Relaxed point defects in Zr5Si4 (P41212)

Each is one defect in a periodic cell, named by the atoms that it adds and removes. Nearby atoms may have rearranged, and its site needn't be the most stable one. Unless it was free, the lattice is the bulk crystal's, which may come from another functional.

One Zr vacancy (Si32Zr39), relaxed in r2SCAN:
71
Lattice="7.1405 7.1405 0 -7.1405 7.1405 0 0 0 13.0627" pbc="T T T"
Zr 1.252 8.392 0
Zr -3.587 6.078 0.458
Zr 3.561 6.076 0.457
Si 1.443 3.996 0.802
Si 1.42 11.083 0.798
Si -1.473 8.194 0.95
Si 5.572 8.166 1.006
Zr 0.043 13.311 1.546
Zr -0.004 6.116 1.606
Zr -3.636 9.665 1.607
Zr 3.534 9.699 1.652
Si -2.119 4.64 2.319
Si -2.089 11.754 2.28
Si -4.989 7.531 2.473
Si 2.127 7.521 2.461
Zr 0.001 2.511 2.768
Zr -0.015 9.658 2.788
Zr -4.838 4.846 3.255
Zr 2.32 4.827 3.261
Zr -2.505 7.149 3.745
Zr 4.629 7.142 3.726
Si -0.379 12.17 4.037
Si -0.374 4.995 4.065
Si -4.621 9.249 4.198
Si 2.512 9.247 4.209
Zr -2.539 3.581 4.869
Zr -6.103 7.146 4.926
Zr 1.034 7.128 4.919
Zr -2.529 10.725 4.858
Si -1.056 1.472 5.583
Si -1.053 8.609 5.588
Si -3.946 5.711 5.725
Si 3.2 5.708 5.727
Zr 1.059 3.562 6.049
Zr 1.05 10.717 6.047
Zr -1.257 5.883 6.531
Zr 5.888 5.888 6.531
Zr -3.578 8.199 7.013
Zr 3.577 8.191 7.016
Si -1.429 3.195 7.338
Si -1.432 10.34 7.336
Si -5.669 6.085 7.479
Si 1.469 6.088 7.475
Zr 0.006 1.038 8.136
Zr -0.013 8.174 8.143
Zr -3.56 4.602 8.194
Zr 3.585 4.611 8.205
Si 2.109 2.519 8.865
Si 2.107 9.652 8.854
Si -2.146 6.767 8.998
Si 5.03 6.761 9.026
Zr 0.009 4.635 9.318
Zr 0.001 11.769 9.336
Zr -2.294 2.303 9.808
Zr -2.313 9.46 9.802
Zr -4.63 7.141 10.295
Zr 2.518 7.125 10.275
Si 0.391 2.152 10.59
Si 0.38 9.267 10.602
Si -2.5 5.021 10.744
Si 4.613 5.052 10.783
Zr 2.558 10.675 11.41
Zr 2.525 3.505 11.456
Zr -1.025 7.137 11.457
Zr 6.17 7.184 11.517
Si 1.053 5.667 12.113
Si 1.025 12.713 12.057
Si -3.144 8.583 12.261
Si 3.943 8.56 12.265
Zr -1.063 3.553 12.605
Zr -1.064 10.702 12.606
